Relaxed surfaces of Ge6PdCu47 (P1)

Miller indices refer to the conventional cell with roughly a = 7.7 Å, b = 7.7 Å, c = 12.6 Å, alpha = 90.0°, beta = 90.0°, gamma = 120.0°. A slab's termination, or an adsorbate's site, needn't be the most stable one. Unless it was free, the lattice is the bulk crystal's, which may come from another functional.

A (001) slab with H added as an adsorbate (Cu47Ge6HPd), relaxed in r2SCAN with the first 36 atoms held:
55
Lattice="7.6361 0 0 3.8102 6.6534 0 0 0 24.8811" pbc="T T F"
Ge 3.815 0.803 5.876
Ge 7.631 3.02 5.87
Ge 3.81 5.239 5.879
Cu 1.269 0.807 5.978
Cu 6.358 0.805 5.978
Cu 2.536 3.024 5.981
Cu 5.085 3.025 5.977
Cu 6.353 5.242 5.981
Cu 8.9 5.242 5.983
Cu 2.543 1.555 8.082
Cu 5.079 1.556 8.078
Cu 7.63 1.566 8.079
Cu 3.809 3.784 8.083
Cu 6.361 3.774 8.078
Cu 8.893 3.774 8.086
Cu 5.075 5.993 8.083
Cu 7.624 6.002 8.085
Cu 10.176 5.991 8.086
Cu 2.54 0.088 10.138
Cu 5.085 0.089 10.132
Cu 7.633 0.09 10.135
Cu 3.812 2.301 10.13
Cu 6.357 2.305 10.124
Cu 8.901 2.3 10.131
Cu 5.083 4.523 10.126
Cu 7.622 4.523 10.138
Cu 10.172 4.52 10.136
Cu 1.274 0.832 12.199
Cu 3.818 0.83 12.194
Cu 6.363 0.834 12.184
Cu 2.544 3.044 12.187
Cu 7.635 3.047 12.183
Cu 5.09 3.05 12.18
Cu 3.814 5.27 12.18
Cu 6.355 5.268 12.196
Cu 8.9 5.266 12.188
Cu 2.543 1.59 14.24
Cu 5.102 1.573 14.194
Cu 7.644 1.561 14.245
Cu 3.812 3.789 14.229
Cu 6.364 3.79 14.209
Cu 8.889 3.787 14.237
Cu 5.079 6.008 14.223
Cu 7.633 6.006 14.216
Cu 10.18 6 14.25
Cu 2.526 0.111 16.306
Cu 5.07 0.137 16.321
Cu 6.359 2.328 16.303
Cu 5.104 4.545 16.325
Cu 8.858 2.243 16.429
Ge 3.855 2.292 16.358
Ge 7.557 4.58 16.388
Ge 7.613 0.078 16.455
Pd 10.119 4.473 16.568
H 9.49 3.299 17.617

A (001) slab with H added as an adsorbate (Cu47Ge6HPd), relaxed in r2SCAN with the first 36 atoms held:
55
Lattice="7.6361 0 0 3.8102 6.6534 0 0 0 24.8811" pbc="T T F"
Ge 7.634 0.116 5.939
Ge 3.822 2.329 5.941
Ge 7.628 4.544 5.938
Cu 2.545 0.108 6.05
Cu 5.06 0.165 6.043
Cu 6.361 2.328 6.05
Cu 8.88 2.266 6.044
Cu 5.152 4.546 6.046
Pd 10.174 4.544 5.952
Cu 2.552 1.58 8.137
Cu 7.631 1.567 8.149
Cu 8.896 3.785 8.146
Cu 5.075 6.013 8.138
Cu 7.631 6.003 8.136
Cu 5.085 1.585 8.151
Cu 3.827 3.791 8.15
Cu 6.369 3.794 8.152
Cu 10.173 6.025 8.15
Cu 1.274 0.832 10.182
Cu 3.818 0.83 10.187
Cu 6.363 0.834 10.197
Cu 2.544 3.044 10.194
Cu 7.635 3.047 10.198
Cu 5.09 3.05 10.201
Cu 3.814 5.27 10.201
Cu 6.355 5.268 10.185
Cu 8.9 5.266 10.193
Cu 2.54 0.088 12.243
Cu 5.085 0.089 12.249
Cu 7.633 0.09 12.246
Cu 8.901 2.3 12.25
Cu 7.622 4.523 12.243
Cu 10.172 4.52 12.245
Cu 3.812 2.301 12.251
Cu 6.357 2.305 12.258
Cu 5.083 4.523 12.255
Cu 2.555 1.571 14.304
Cu 5.071 1.572 14.307
Cu 7.631 1.559 14.285
Cu 3.81 3.806 14.294
Cu 6.353 3.756 14.314
Cu 8.904 3.756 14.307
Cu 5.09 6.003 14.267
Cu 7.625 5.981 14.252
Cu 10.163 6.003 14.263
Ge 3.818 0.751 16.429
Cu 1.286 0.856 16.386
Cu 6.346 0.855 16.388
Cu 6.343 5.247 16.365
Cu 8.915 5.247 16.362
Ge 3.811 5.358 16.411
Ge 7.635 3.042 16.507
Cu 2.564 3.053 16.482
Cu 5.062 3.055 16.484
H 3.813 3.104 17.56

A (001) slab with H added as an adsorbate (Cu47Ge6HPd), relaxed in r2SCAN with the first 36 atoms held:
55
Lattice="7.6361 0 0 3.8102 6.6534 0 0 0 24.8811" pbc="T T F"
Ge 3.815 0.803 5.876
Ge 7.631 3.02 5.87
Ge 3.81 5.239 5.879
Cu 1.269 0.807 5.978
Cu 6.358 0.805 5.978
Cu 2.536 3.024 5.981
Cu 5.085 3.025 5.977
Cu 6.353 5.242 5.981
Cu 8.9 5.242 5.983
Cu 2.543 1.555 8.082
Cu 5.079 1.556 8.078
Cu 7.63 1.566 8.079
Cu 3.809 3.784 8.083
Cu 6.361 3.774 8.078
Cu 8.893 3.774 8.086
Cu 5.075 5.993 8.083
Cu 7.624 6.002 8.085
Cu 10.176 5.991 8.086
Cu 2.54 0.088 10.138
Cu 5.085 0.089 10.132
Cu 7.633 0.09 10.135
Cu 3.812 2.301 10.13
Cu 6.357 2.305 10.124
Cu 8.901 2.3 10.131
Cu 5.083 4.523 10.126
Cu 7.622 4.523 10.138
Cu 10.172 4.52 10.136
Cu 1.274 0.832 12.199
Cu 3.818 0.83 12.194
Cu 6.363 0.834 12.184
Cu 2.544 3.044 12.187
Cu 7.635 3.047 12.183
Cu 5.09 3.05 12.18
Cu 3.814 5.27 12.18
Cu 6.355 5.268 12.196
Cu 8.9 5.266 12.188
Cu 2.547 1.581 14.236
Cu 5.09 1.58 14.211
Cu 7.631 1.567 14.215
Cu 3.814 3.786 14.231
Cu 6.365 3.791 14.212
Cu 8.903 3.794 14.235
Cu 5.075 6.009 14.237
Cu 7.636 6 14.237
Cu 10.179 6.012 14.236
Cu 2.549 0.098 16.327
Cu 5.066 0.152 16.34
Cu 6.362 2.317 16.311
Cu 8.881 2.257 16.342
Cu 5.152 4.537 16.339
Ge 7.649 0.112 16.435
Ge 3.825 2.303 16.413
Ge 7.619 4.533 16.423
Pd 10.176 4.528 16.535
H 10.177 4.54 18.107

A (001) slab with CO added as an adsorbate (CCu47Ge6OPd), relaxed in r2SCAN with the first 36 atoms held:
56
Lattice="7.6361 0 0 3.8102 6.6534 0 0 0 24.8811" pbc="T T F"
Ge 7.634 0.116 5.939
Ge 3.822 2.329 5.941
Ge 7.628 4.544 5.938
Cu 2.545 0.108 6.05
Cu 5.06 0.165 6.043
Cu 6.361 2.328 6.05
Cu 8.88 2.266 6.044
Cu 5.152 4.546 6.046
Pd 10.174 4.544 5.952
Cu 2.552 1.58 8.137
Cu 7.631 1.567 8.149
Cu 8.896 3.785 8.146
Cu 5.075 6.013 8.138
Cu 7.631 6.003 8.136
Cu 5.085 1.585 8.151
Cu 3.827 3.791 8.15
Cu 6.369 3.794 8.152
Cu 10.173 6.025 8.15
Cu 1.274 0.832 10.182
Cu 3.818 0.83 10.187
Cu 6.363 0.834 10.197
Cu 2.544 3.044 10.194
Cu 7.635 3.047 10.198
Cu 5.09 3.05 10.201
Cu 3.814 5.27 10.201
Cu 6.355 5.268 10.185
Cu 8.9 5.266 10.193
Cu 2.54 0.088 12.243
Cu 5.085 0.089 12.249
Cu 7.633 0.09 12.246
Cu 8.901 2.3 12.25
Cu 7.622 4.523 12.243
Cu 10.172 4.52 12.245
Cu 3.812 2.301 12.251
Cu 6.357 2.305 12.258
Cu 5.083 4.523 12.255
Cu 2.537 1.56 14.271
Cu 5.068 1.586 14.335
Cu 7.635 1.562 14.275
Cu 3.838 3.789 14.328
Cu 6.351 3.754 14.337
Cu 8.904 3.781 14.258
Cu 5.083 6.005 14.27
Cu 7.627 6 14.259
Cu 10.169 6.001 14.258
Cu 1.271 0.825 16.392
Ge 3.792 0.785 16.424
Cu 6.364 0.82 16.36
Cu 2.542 3.035 16.354
Ge 7.685 3.036 16.427
Ge 3.79 5.302 16.416
Cu 6.355 5.268 16.355
Cu 8.901 5.256 16.364
Cu 5.097 3.044 16.676
C 5.077 3.044 18.548
O 5.054 3.035 19.684
